Relaxed point defects in InSe (Pnnm)

Each is one defect in a periodic cell, named by the atoms that it adds and removes. Nearby atoms may have rearranged, and its site needn't be the most stable one. Unless it was free, the lattice is the bulk crystal's, which may come from another functional.

In in place of one Se atom (In25Se23, charge +3), relaxed in r2SCAN+rVV10:
48
Lattice="9.2096 0 -4.1249 0 -11.0732 0 -9.2096 0 -8.2497" pbc="T T T"
In 0.037 -3.133 -12.229
Se -2.454 -9.453 -10.412
Se -2.12 -1.781 -10.413
In -1.702 -6.883 -10.33
In -2.933 -4.355 -10.343
Se 2.353 -9.511 -10.25
In 2.227 -4.315 -9.894
Se -4.586 -7.245 -8.273
Se -0.03 -7.215 -8.262
Se -4.541 -3.982 -8.272
Se 0.054 -3.984 -8.343
In -5.079 -1.401 -8.261
In -0.473 -1.372 -8.257
In -4.077 -9.854 -8.243
In 0.474 -9.802 -8.245
In -8.391 -9.448 -8.227
Se 4.635 -7.21 -8.184
Se -9.129 -6.888 -8.238
In 4.034 -1.304 -8.202
Se -2.337 -9.493 -6.203
Se 2.205 -9.484 -6.188
In -6.213 -6.957 -6.178
In -1.771 -6.901 -6.183
In 2.775 -6.898 -6.222
In 6.224 -4.435 -6.199
In -2.729 -4.253 -6.245
In 1.699 -4.298 -6.207
Se -6.866 -1.727 -6.235
Se -2.188 -1.678 -6.197
Se 2.274 -1.692 -6.202
Se 6.764 -9.505 -6.123
In -4.078 -9.805 -4.178
In 0.444 -9.818 -4.158
In 4.84 -9.699 -4.152
Se 4.534 -7.111 -4.166
Se -4.56 -3.884 -4.194
Se -0.041 -7.226 -4.087
Se 0.038 -4 -4.111
Se 4.51 -3.903 -4.115
In -0.501 -1.398 -4.091
In 3.947 -1.297 -4.121
In 7.958 -0.15 -4.145
In 2.148 -4.262 -2.462
Se 2.29 -9.482 -2.132
In 2.872 -6.917 -2.054
In -1.704 -6.944 -2.026
Se 2.266 -1.671 -1.977
Se -2.099 -1.897 -1.922

In in place of one Se atom (In25Se23, charge -1), relaxed in r2SCAN+rVV10:
48
Lattice="9.2096 0 -4.1249 0 -11.0732 0 -9.2096 0 -8.2497" pbc="T T T"
In 1.865 -4.2 -10.597
Se -2.397 -9.414 -10.303
Se 2.297 -9.401 -10.284
In -1.819 -6.819 -10.339
In -2.84 -4.165 -10.269
Se -2.38 -1.563 -10.223
Se 0.063 -3.905 -8.399
In 0.553 -9.766 -8.274
Se -0.059 -7.165 -8.277
In -0.514 -1.322 -8.273
In -8.853 -9.706 -8.161
In -4.111 -9.737 -8.217
Se -4.615 -7.15 -8.203
Se -4.559 -3.924 -8.211
In 4.264 -1.382 -8.176
In -5.081 -1.306 -8.199
Se 4.669 -7.119 -8.133
In 1.755 -4.2 -6.31
Se 6.87 -9.518 -6.216
Se -2.37 -9.441 -6.167
Se 2.245 -9.426 -6.185
In -1.739 -6.869 -6.199
In 2.81 -6.829 -6.156
Se -2.213 -1.656 -6.179
Se 2.375 -1.62 -6.205
Se 6.809 -1.546 -6.247
In -6.341 -6.809 -6.069
In -2.788 -4.247 -6.136
In 6.534 -4.175 -6.075
Se -6.746 -1.643 -6.112
In 5.158 -9.765 -4.161
Se 9.081 -7.023 -4.185
In 0.498 -9.768 -4.103
In -4.183 -9.74 -4.134
Se -0.014 -7.173 -4.113
Se 4.592 -7.175 -4.125
Se -4.484 -3.981 -4.06
Se 0.105 -3.915 -4.146
Se 4.565 -3.898 -4.076
In -0.551 -1.325 -4.076
In 4.036 -1.28 -4.097
In 8.71 -1.369 -4.034
In 2.17 -4.274 -2.315
In -1.992 -6.905 -2.201
Se 2.191 -9.503 -2.011
In 2.872 -6.986 -2.032
Se 2.334 -1.648 -1.975
In -0.139 -4.176 -0.341

In in place of one Se atom (In25Se23, charge -3), relaxed in r2SCAN+rVV10:
48
Lattice="9.2096 0 -4.1249 0 -11.0732 0 -9.2096 0 -8.2497" pbc="T T T"
In 1.587 -4.274 -10.411
In -2.699 -4.152 -10.448
Se -2.391 -9.463 -10.28
In -1.914 -6.86 -10.234
Se -2.344 -1.538 -10.22
In 0.58 -9.768 -8.288
Se -4.497 -3.969 -8.291
In -5.092 -1.39 -8.255
In -0.527 -1.304 -8.27
In -4.166 -9.784 -8.234
In -8.801 -9.653 -8.248
Se -4.604 -7.175 -8.218
Se -0.039 -7.182 -8.23
Se 0.034 -3.891 -8.175
In 4.275 -1.406 -8.241
Se -2.38 -9.467 -6.198
Se -6.891 -9.406 -6.178
Se 2.294 -9.426 -6.208
In -1.791 -6.888 -6.197
In 2.875 -6.826 -6.181
In -2.776 -4.24 -6.215
In 1.853 -4.184 -6.192
Se -2.253 -1.624 -6.19
Se 2.446 -1.605 -6.226
In -6.329 -6.786 -6.101
Se -6.763 -1.72 -6.128
In 6.537 -4.15 -6.041
In 5.186 -9.794 -4.151
Se 4.679 -7.189 -4.173
Se 0.054 -3.893 -4.24
Se 4.596 -3.927 -4.155
In -4.164 -9.755 -4.146
In 0.564 -9.754 -4.097
Se -0.031 -7.171 -4.145
Se -4.508 -7.129 -4.055
Se 9.051 -7.016 -4.106
In 8.829 -4.169 -4.144
Se -4.431 -3.99 -4.084
In -0.536 -1.304 -4.119
In 4.106 -1.33 -4.095
In 8.838 -1.34 -4.126
Se -2.354 -1.532 -2.158
Se -2.318 -9.495 -2.121
Se 2.289 -9.397 -2.075
In -1.942 -6.871 -2.142
In 2.894 -6.79 -2.128
Se 2.392 -1.674 -2.067
In 1.584 -4.275 -1.974

In in place of one Se atom (In25Se23, charge +2, atomic moments summing to 0.6 μB), relaxed in r2SCAN+rVV10:
48
Lattice="9.2096 0 -4.1249 0 -11.0732 0 -9.2096 0 -8.2497" pbc="T T T"
Se 2.216 -9.46 -10.316
Se -2.352 -9.439 -10.342
In -1.822 -6.847 -10.287
In -2.867 -4.215 -10.286
Se -2.257 -1.642 -10.323
In 2.163 -4.237 -9.932
In -4.071 -9.773 -8.263
Se -4.631 -7.177 -8.254
Se -0.048 -7.159 -8.259
Se -4.573 -3.926 -8.263
Se 0.043 -3.926 -8.308
In 0.472 -9.758 -8.243
In -8.73 -9.584 -8.237
Se 4.549 -7.182 -8.213
In -5.085 -1.323 -8.25
In -0.527 -1.322 -8.246
In 4.005 -1.253 -8.239
In 6.181 -4.338 -6.251
Se 2.19 -9.463 -6.174
Se 6.837 -9.524 -6.175
Se -2.365 -9.441 -6.189
In -6.35 -6.933 -6.206
In -1.751 -6.862 -6.175
In 2.766 -6.887 -6.188
In 1.725 -4.254 -6.185
In -2.772 -4.232 -6.238
Se -2.231 -1.65 -6.178
Se 2.292 -1.653 -6.189
Se -6.895 -1.65 -6.247
Se 6.94 -1.782 -6.122
Se 9.116 -6.96 -4.154
Se -4.642 -3.863 -4.23
In -4.078 -9.757 -4.139
In 0.455 -9.781 -4.122
In 5.099 -9.742 -4.121
Se -0.058 -7.172 -4.069
Se 4.559 -7.155 -4.141
Se 0.056 -3.943 -4.071
Se 4.523 -3.879 -4.099
In -0.552 -1.349 -4.084
In 3.999 -1.248 -4.13
In 8.747 -1.139 -4.055
In 2.248 -4.219 -2.448
Se 2.205 -9.481 -2.057
In 2.841 -6.951 -2.059
In -1.894 -6.94 -2.113
Se 2.303 -1.622 -1.993
In -0.183 -4.041 -0.397

In in place of one Se atom (In25Se23, charge -2, atomic moments summing to 0.6 μB), loosely relaxed in r2SCAN+rVV10:
48
Lattice="9.2096 0 -4.1249 0 -11.0732 0 -9.2096 0 -8.2497" pbc="T T T"
In 1.749 -4.216 -10.507
In -2.777 -4.154 -10.392
Se -2.388 -9.44 -10.299
Se 2.317 -9.396 -10.293
In -1.855 -6.841 -10.287
Se -2.362 -1.541 -10.223
In 0.572 -9.771 -8.279
Se -0.04 -7.177 -8.254
Se -4.52 -3.949 -8.264
Se 0.066 -3.903 -8.292
In -0.516 -1.319 -8.274
In -4.132 -9.763 -8.233
In -8.814 -9.658 -8.208
Se -4.597 -7.165 -8.221
Se 4.681 -7.122 -8.167
In -5.081 -1.352 -8.242
In 4.283 -1.394 -8.201
Se -2.37 -9.457 -6.189
Se 2.274 -9.428 -6.196
In -1.762 -6.881 -6.203
In 2.844 -6.829 -6.171
In -2.779 -4.243 -6.185
In 1.807 -4.191 -6.232
Se -2.228 -1.641 -6.19
Se 2.417 -1.613 -6.218
In -6.323 -6.794 -6.108
Se -6.74 -1.664 -6.129
In 6.492 -4.169 -6.044
In 5.174 -9.792 -4.162
Se 4.637 -7.193 -4.152
In 8.871 -4.159 -4.242
Se 0.069 -3.912 -4.195
In 0.533 -9.768 -4.099
In -4.169 -9.742 -4.148
Se -0.023 -7.178 -4.136
Se 9.074 -7.011 -4.146
Se -4.466 -3.986 -4.087
Se 4.566 -3.926 -4.127
In -0.545 -1.323 -4.097
In 4.07 -1.323 -4.089
In 8.781 -1.325 -4.06
In -1.956 -6.88 -2.178
Se -2.326 -9.499 -2.107
In 2.894 -6.884 -2.09
Se -2.368 -1.548 -2.136
Se 2.245 -9.444 -2.044
In 1.78 -4.293 -2.036
Se 2.36 -1.664 -2.022

Se in place of one In atom (In23Se25, charge +1), loosely relaxed in r2SCAN+rVV10:
48
Lattice="9.2096 0 -4.1249 0 -11.0732 0 -9.2096 0 -8.2497" pbc="T T T"
Se 2.066 -9.456 -10.507
Se -2.266 -9.415 -10.364
In -1.775 -6.797 -10.299
In -2.826 -4.186 -10.312
In 1.84 -4.202 -10.301
Se -2.24 -1.612 -10.33
In -4.002 -9.787 -8.294
Se -8.626 -9.618 -8.269
Se -4.605 -7.201 -8.254
Se -0.006 -7.161 -8.25
Se 4.475 -7.246 -8.287
Se -9.148 -4.09 -8.261
Se -4.571 -3.939 -8.26
Se 0.076 -3.945 -8.273
In -0.544 -1.388 -8.282
In -5.07 -1.335 -8.267
In 0.31 -9.779 -8.169
Se -9.189 -6.77 -8.236
In 4.13 -1.351 -8.235
In -6.399 -6.839 -6.262
Se 2.164 -9.476 -6.19
Se -2.305 -9.427 -6.19
In 2.759 -6.891 -6.192
In -1.73 -6.818 -6.184
In -2.836 -4.235 -6.196
In 1.82 -4.224 -6.186
In 6.348 -4.187 -6.185
Se -2.251 -1.658 -6.193
Se -6.818 -1.629 -6.192
Se 2.38 -1.635 -6.197
Se 6.905 -9.39 -6.146
In 0.338 -9.782 -4.198
In -4.023 -9.797 -4.086
In 5.169 -9.799 -4.124
Se -0.018 -7.163 -4.094
Se 4.471 -7.241 -4.079
Se -4.583 -3.955 -4.148
Se 0.054 -3.934 -4.143
Se 4.617 -3.929 -4.122
In -0.571 -1.374 -4.093
In 8.959 -1.412 -4.108
In 4.078 -1.332 -4.124
In -1.765 -6.781 -2.053
In 1.808 -4.203 -2.099
In 2.811 -6.819 -2.007
Se -2.245 -1.617 -2.03
Se 2.362 -1.628 -2.047
Se 2.09 -9.442 -1.903

Se in place of one In atom (In23Se25, charge +3), loosely relaxed in r2SCAN+rVV10:
48
Lattice="9.2096 0 -4.1249 0 -11.0732 0 -9.2096 0 -8.2497" pbc="T T T"
Se 2.097 -9.447 -10.493
Se -2.001 -1.604 -10.458
Se -2.241 -9.421 -10.383
In -2.772 -4.156 -10.36
In 1.846 -4.27 -10.259
In -1.842 -6.802 -10.224
In -3.947 -9.802 -8.31
Se -4.559 -7.21 -8.272
Se 4.494 -7.222 -8.259
Se -9.135 -4.321 -8.264
Se 0.078 -3.952 -8.275
Se -4.502 -3.908 -8.315
In -5.06 -1.332 -8.254
In 3.986 -1.292 -8.271
In 0.326 -9.754 -8.15
Se -8.602 -9.57 -8.245
Se -0.02 -7.148 -8.242
In -0.471 -1.38 -8.23
In -6.306 -6.852 -6.258
Se -6.911 -1.664 -6.31
Se 2.163 -9.478 -6.165
Se -2.305 -9.426 -6.185
Se 6.872 -9.408 -6.15
In 2.749 -6.904 -6.18
In -1.747 -6.809 -6.178
In 1.804 -4.252 -6.185
In -2.825 -4.214 -6.196
In 6.288 -4.171 -6.151
Se -2.247 -1.638 -6.198
Se 2.321 -1.643 -6.175
In 0.29 -9.765 -4.207
Se -4.598 -3.867 -4.156
In 9.029 -1.374 -4.187
In -4.036 -9.778 -4.109
In 5.157 -9.773 -4.106
Se -0.056 -7.15 -4.072
Se 4.483 -7.222 -4.085
Se 9.185 -6.759 -4.122
Se 0.038 -3.957 -4.144
Se 4.56 -3.883 -4.068
In -0.524 -1.389 -4.134
In 3.992 -1.29 -4.107
In -1.865 -6.79 -2.114
In 1.819 -4.271 -2.15
In 2.861 -6.848 -2.005
Se 2.066 -9.443 -1.895
Se 2.205 -1.654 -1.897
Se -2.103 -1.631 -1.94

Se in place of one In atom (In23Se25, charge -1), loosely relaxed in r2SCAN+rVV10:
48
Lattice="9.2096 0 -4.1249 0 -11.0732 0 -9.2096 0 -8.2497" pbc="T T T"
Se -2.368 -9.372 -10.356
In -1.721 -6.775 -10.419
Se -2.172 -1.57 -10.36
In 1.785 -4.306 -10.265
In -2.831 -4.167 -10.304
Se 2.386 -1.741 -10.176
Se 2.168 -9.566 -10.028
In -4.064 -9.76 -8.332
Se -4.798 -7.214 -8.254
Se 4.506 -7.17 -8.27
Se -4.628 -3.811 -8.304
In -5.39 -1.167 -8.26
Se -7.881 -10.19 -8.192
Se -9.166 -7.083 -8.222
Se -0.14 -7.128 -8.215
Se -9.078 -3.905 -8.248
Se -0.002 -3.924 -8.242
In -0.56 -1.337 -8.224
In 4.149 -1.327 -8.184
In 0.277 -9.731 -8.141
Se -2.429 -9.412 -6.198
Se 2.17 -9.43 -6.238
Se 6.85 -9.4 -6.162
In -6.517 -6.967 -6.205
In -1.886 -6.806 -6.175
In 2.799 -6.845 -6.202
In -2.942 -4.203 -6.223
In 1.764 -4.219 -6.18
In 6.502 -4.201 -6.162
Se -2.299 -1.641 -6.172
Se 2.351 -1.633 -6.187
In 0.403 -9.741 -4.216
Se -0.107 -7.147 -4.159
Se 4.588 -7.096 -4.17
Se 4.68 -3.898 -4.168
In 4.155 -1.317 -4.192
In -4.088 -9.745 -4.056
In 5.054 -9.714 -4.112
Se 0.002 -3.912 -4.147
In -0.544 -1.315 -4.13
In 8.945 -1.308 -4.051
Se -4.521 -3.912 -4.05
Se 2.322 -9.5 -2.424
Se 2.347 -1.686 -2.192
In 2.765 -6.909 -2.143
In 1.796 -4.269 -2.102
In -1.688 -6.834 -1.959
Se -2.118 -1.589 -1.97

Se in place of one In atom (In23Se25, charge -3), loosely relaxed in r2SCAN+rVV10:
48
Lattice="9.2096 0 -4.1249 0 -11.0732 0 -9.2096 0 -8.2497" pbc="T T T"
In -1.735 -6.88 -10.419
Se -2.507 -9.429 -10.284
In -2.83 -4.251 -10.279
In 1.765 -4.251 -10.32
Se -2.288 -1.666 -10.307
Se 2.369 -1.687 -10.245
In 0.6 -9.779 -8.413
In -4.211 -9.716 -8.268
Se -0.061 -7.203 -8.271
Se 0.014 -3.919 -8.257
In -0.532 -1.3 -8.323
Se -9.086 -10.106 -8.159
Se -9.188 -7.105 -8.239
Se -4.695 -7.106 -8.209
Se -4.598 -3.885 -8.233
In -5.233 -1.274 -8.231
In 4.239 -1.322 -8.205
Se -2.463 -9.457 -6.193
Se 2.21 -9.393 -6.213
Se 6.6 -9.434 -6.236
In -1.803 -6.903 -6.188
In 2.872 -6.814 -6.204
In 6.491 -4.263 -6.21
In -2.805 -4.231 -6.205
In 1.783 -4.204 -6.194
Se -2.201 -1.634 -6.2
Se 2.373 -1.635 -6.202
In -6.354 -6.828 -6.107
Se -6.588 -9.425 -5.952
In -4.337 -9.653 -4.21
Se 4.654 -7.037 -4.182
Se 4.683 -3.916 -4.164
In 4.186 -1.339 -4.177
Se -0.063 -7.187 -4.092
Se -4.547 -6.979 -4.072
Se -4.516 -3.905 -4.136
Se 0.03 -3.901 -4.145
In 8.81 -1.393 -4.12
In -0.522 -1.275 -4.089
In 0.6 -9.751 -4.028
In 4.913 -9.698 -4.036
Se 2.564 -9.438 -2.289
In 2.855 -6.857 -2.106
In 1.788 -4.242 -2.073
Se -2.243 -1.658 -2.074
Se 2.368 -1.659 -2.11
In -1.782 -6.944 -1.951
Se 0.038 -3.962 -0.023

Se in place of one In atom (In23Se25, charge +2, atomic moments summing to 0.7 μB), loosely relaxed in r2SCAN+rVV10:
48
Lattice="9.2096 0 -4.1249 0 -11.0732 0 -9.2096 0 -8.2497" pbc="T T T"
Se 0.003 -6.764 -12.367
Se 2.082 -9.451 -10.5
Se -2.252 -9.418 -10.377
Se -2.128 -1.611 -10.382
In -1.804 -6.801 -10.257
In -2.805 -4.175 -10.334
In 1.846 -4.234 -10.277
In -3.967 -9.797 -8.303
Se -8.623 -9.589 -8.251
Se -4.581 -7.207 -8.264
Se 4.491 -7.234 -8.269
Se -9.127 -4.187 -8.264
Se -4.542 -3.922 -8.285
Se 0.076 -3.946 -8.276
In -5.078 -1.331 -8.264
In 4.047 -1.32 -8.261
In 0.325 -9.764 -8.166
Se -0.009 -7.152 -8.242
In -0.507 -1.38 -8.248
In -6.345 -6.845 -6.256
Se -6.868 -1.644 -6.251
Se 2.164 -9.474 -6.181
Se -2.305 -9.427 -6.186
In 2.759 -6.894 -6.183
In -1.738 -6.815 -6.18
In -2.83 -4.226 -6.197
In 1.812 -4.235 -6.188
In 6.321 -4.18 -6.169
Se -2.253 -1.649 -6.192
Se 2.348 -1.638 -6.188
Se 6.89 -9.397 -6.147
In 0.315 -9.772 -4.205
Se -4.587 -3.908 -4.151
In -4.026 -9.789 -4.095
In 5.161 -9.793 -4.118
Se -0.033 -7.156 -4.086
Se 4.48 -7.235 -4.078
Se 0.049 -3.944 -4.145
Se 4.592 -3.906 -4.1
In -0.548 -1.38 -4.115
In 8.954 -1.43 -4.139
In 4.024 -1.312 -4.113
In -1.811 -6.785 -2.087
In 1.823 -4.232 -2.13
In 2.836 -6.835 -2.008
Se -2.169 -1.627 -1.985
Se 2.294 -1.636 -1.994
Se 2.069 -9.445 -1.891

Se in place of one In atom (In23Se25, charge -2, atomic moments summing to 0.6 μB), loosely relaxed in r2SCAN+rVV10:
48
Lattice="9.2096 0 -4.1249 0 -11.0732 0 -9.2096 0 -8.2497" pbc="T T T"
Se -0.006 -7.158 -12.368
Se 0.316 -10.174 -12.062
In -1.756 -6.874 -10.418
Se -2.539 -9.41 -10.274
In 1.772 -4.259 -10.305
In -2.837 -4.249 -10.286
Se -2.29 -1.659 -10.316
In 0.569 -9.768 -8.371
Se -0.066 -7.191 -8.282
Se 0.009 -3.905 -8.266
In -5.202 -1.288 -8.258
In -0.548 -1.292 -8.308
In -4.228 -9.715 -8.245
Se -4.707 -7.11 -8.221
Se 4.627 -7.048 -8.219
Se -4.6 -3.89 -8.238
In 4.151 -1.321 -8.242
Se -2.443 -9.443 -6.204
Se 2.227 -9.391 -6.229
Se 6.712 -9.441 -6.168
In -1.797 -6.881 -6.199
In 2.85 -6.806 -6.212
In -2.809 -4.224 -6.205
In 1.772 -4.199 -6.206
In 6.485 -4.244 -6.202
Se -6.851 -1.68 -6.152
Se -2.218 -1.627 -6.194
Se 2.369 -1.624 -6.207
In -6.392 -6.859 -6.146
Se -6.666 -9.458 -6.001
Se 4.651 -7.029 -4.207
Se 0.033 -3.886 -4.155
Se 4.678 -3.902 -4.168
In 4.176 -1.326 -4.178
In -4.208 -9.689 -4.146
In 0.6 -9.735 -4.078
Se -0.055 -7.169 -4.117
Se -4.514 -3.899 -4.13
In 8.776 -1.444 -4.104
In -0.505 -1.265 -4.11
In 4.88 -9.679 -4.018
Se 2.526 -9.422 -2.3
In 2.854 -6.847 -2.132
In 1.798 -4.233 -2.091
Se -2.204 -1.634 -2.053
Se 2.357 -1.645 -2.105
In -1.762 -6.913 -1.976
Se 0.048 -3.988 -0.022
